Relaxed surfaces of LiCa4AuSi2 (I4/mcm)

Miller indices refer to the conventional cell with roughly a = 11.6 Å, c = 5.7 Å. A slab's termination, or an adsorbate's site, needn't be the most stable one. Unless it was free, the lattice is the bulk crystal's, which may come from another functional.

A (211) slab (6 Au, 24 Ca, 6 Li and 12 Si atoms), relaxed in r2SCAN:
48
Lattice="8.7567 0 0 -2.5682 11.4041 0 0 0 25.97" pbc="T T F"
Ca 0.813 9.901 7.654
Ca 5.073 3.53 7.756
Ca 5.028 7.71 7.95
Au -0.428 6.849 8.067
Ca 1.226 4.111 8.395
Si 2.791 1.407 8.533
Li 5.437 0.743 8.631
Ca 8.686 0.103 8.77
Si 3.376 9.76 9.149
Si 3.931 5.502 9.501
Si 7.231 2.557 9.683
Au -1.319 8.826 9.892
Ca 6.943 5.495 10.331
Ca 1.625 7.315 10.273
Li 4.442 2.79 10.443
Ca 0.772 10.954 10.931
Ca 1.188 2.364 11.291
Ca 4.624 8.08 11.407
Ca 6.429 0.256 11.596
Au -2.1 10.499 12.015
Li 3.609 4.762 12.121
Si 0.631 5.202 12.344
Si 3.933 2.057 12.908
Ca 6.754 3.49 12.947
Ca -0.566 7.914 13.023
Si 2.256 9.347 13.062
Si 5.557 6.202 13.626
Li 2.58 6.642 13.849
Au 8.288 0.905 13.955
Ca -0.241 11.148 14.374
Ca 1.564 3.324 14.563
Ca 5.001 9.04 14.679
Ca 5.416 0.45 15.039
Li 1.746 8.614 15.527
Ca -0.754 5.909 15.639
Ca 4.564 4.089 15.697
Au 7.507 2.578 16.078
Si -1.043 8.847 16.287
Si 2.257 5.902 16.469
Si 2.813 1.644 16.821
Ca -2.497 11.302 17.2
Li 0.751 10.661 17.339
Si 3.398 9.997 17.436
Ca 4.962 7.293 17.575
Au 6.617 4.555 17.903
Ca 1.161 3.694 18.02
Ca 1.115 7.874 18.214
Ca 5.376 1.503 18.316

A (101) slab (6 Au, 24 Ca, 6 Li and 12 Si atoms), relaxed in r2SCAN with the first 19 atoms held:
48
Lattice="8.7567 0 0 0.8561 8.7147 0 0 0 29.5758" pbc="T T F"
Ca 6.777 1.82 12.137
Si 3.95 6.016 12.474
Ca 1.618 0.11 12.843
Li 3.522 3.193 12.954
Au 8.329 7.551 12.954
Ca 6.777 4.787 13.065
Si 0.671 3.043 13.434
Ca 5.427 8.535 13.771
Ca 1.618 5.79 14.619
Si 5.518 2.567 14.957
Ca 8.168 0.823 15.325
Li 2.666 2.417 15.436
Au 7.473 6.774 15.436
Ca 4.571 5.5 15.547
Si 3.094 8.309 15.916
Ca 8.168 3.79 16.253
Ca 5.065 0.268 17.101
Si 2.238 4.464 17.439
Ca 0.762 7.273 17.808
Ca 3.092 2.062 7.527
Au 0.57 0.519 7.911
Li 5.085 5.479 8.08
Ca 8.673 6.102 8.143
Si 5.629 8.468 8.317
Ca 6.738 1.82 8.525
Si 2.494 4.718 8.654
Ca 3.153 7.463 9.55
Si 7.223 4.261 10.047
Ca 1.112 2.441 10.215
Li 4.462 3.987 10.357
Au 9.122 8.365 10.415
Si 4.091 1.079 10.463
Ca 6.3 7.035 10.717
Ca 1.165 5.362 11.361
Au 6.607 6.036 17.903
Li 1.736 1.697 18.012
Ca 5.02 3.271 18.01
Si 7.664 1.542 18.633
Ca 3.729 6.925 18.696
Ca 8.552 4.361 19.495
Si 3.741 0.97 20.124
Li 0.798 0.556 20.392
Au 5.577 5.229 20.413
Ca 7.303 7.811 20.354
Ca 2.865 3.957 20.609
Si 1.338 6.602 20.775
Ca 6.096 2.378 21.169
Ca 3.815 7.503 22.009

A (301) slab (8 Au, 32 Ca, 8 Li and 16 Si atoms), relaxed in r2SCAN with the first 28 atoms held:
64
Lattice="11.6897 0 0 5.7715 10.1656 0 0 0 28.0264" pbc="T T F"
Au 4.81 2.8 11.622
Ca 13.684 4.26 11.602
Ca 4.93 5.969 11.642
Li 13.54 7.883 11.622
Ca 11.761 1.204 11.836
Si 8.731 0.365 12.292
Si 10.654 4.115 12.546
Ca 7.625 3.276 13.003
Ca 5.701 0.22 13.236
Au 2.886 1.68 13.216
Li 11.616 6.763 13.216
Ca 8.537 8.677 13.196
Ca 4.93 8.513 13.43
Si 14.394 6.292 13.886
Si 6.915 6.113 14.14
Ca 4.689 3.893 14.597
Au 0.962 0.56 14.81
Ca 9.837 2.02 14.79
Ca 12.772 3.729 14.83
Li 9.693 5.643 14.81
Ca 13.684 9.13 15.024
Si 10.654 8.29 15.48
Si 6.807 1.875 15.734
Ca 3.777 1.036 16.191
Li 7.769 4.523 16.404
Ca 4.689 6.437 16.384
Ca 7.625 8.146 16.424
Au 16.499 9.606 16.404
Ca 13.851 8.458 7.656
Ca 8.764 8.016 8.132
Ca 3.552 3.685 8.513
Au 8.567 5.211 8.5
Ca 5.686 6.636 8.461
Li 0.258 0.206 8.663
Si 11.256 8.988 8.727
Si 12.711 2.562 9.305
Ca 11.669 5.89 9.265
Si 14.669 6.411 9.432
Ca 9.789 2.863 9.904
Au 6.584 3.937 9.906
Ca 6.785 0.911 10.101
Ca 3.124 0.502 10.261
Li 15.713 8.943 10.311
Si 6.655 8.507 10.563
Si 10.796 8.392 11.009
Ca 8.625 6.094 11.308
Ca 12.684 6.312 16.719
Si 10.513 4.014 17.017
Si 2.964 3.899 17.464
Li 5.596 3.463 17.716
Ca 12.414 1.738 17.766
Ca 8.753 1.329 17.926
Au 14.725 8.468 18.121
Ca 11.52 9.543 18.122
Si 6.64 5.995 18.594
Si 8.598 9.844 18.722
Ca 9.64 6.516 18.762
Si 10.053 3.418 19.299
Li 3.59 2.034 19.364
Au 12.742 7.195 19.526
Ca 6.067 8.721 19.514
Ca 3.933 5.77 19.566
Ca 12.545 4.39 19.895
Ca 7.458 3.948 20.37
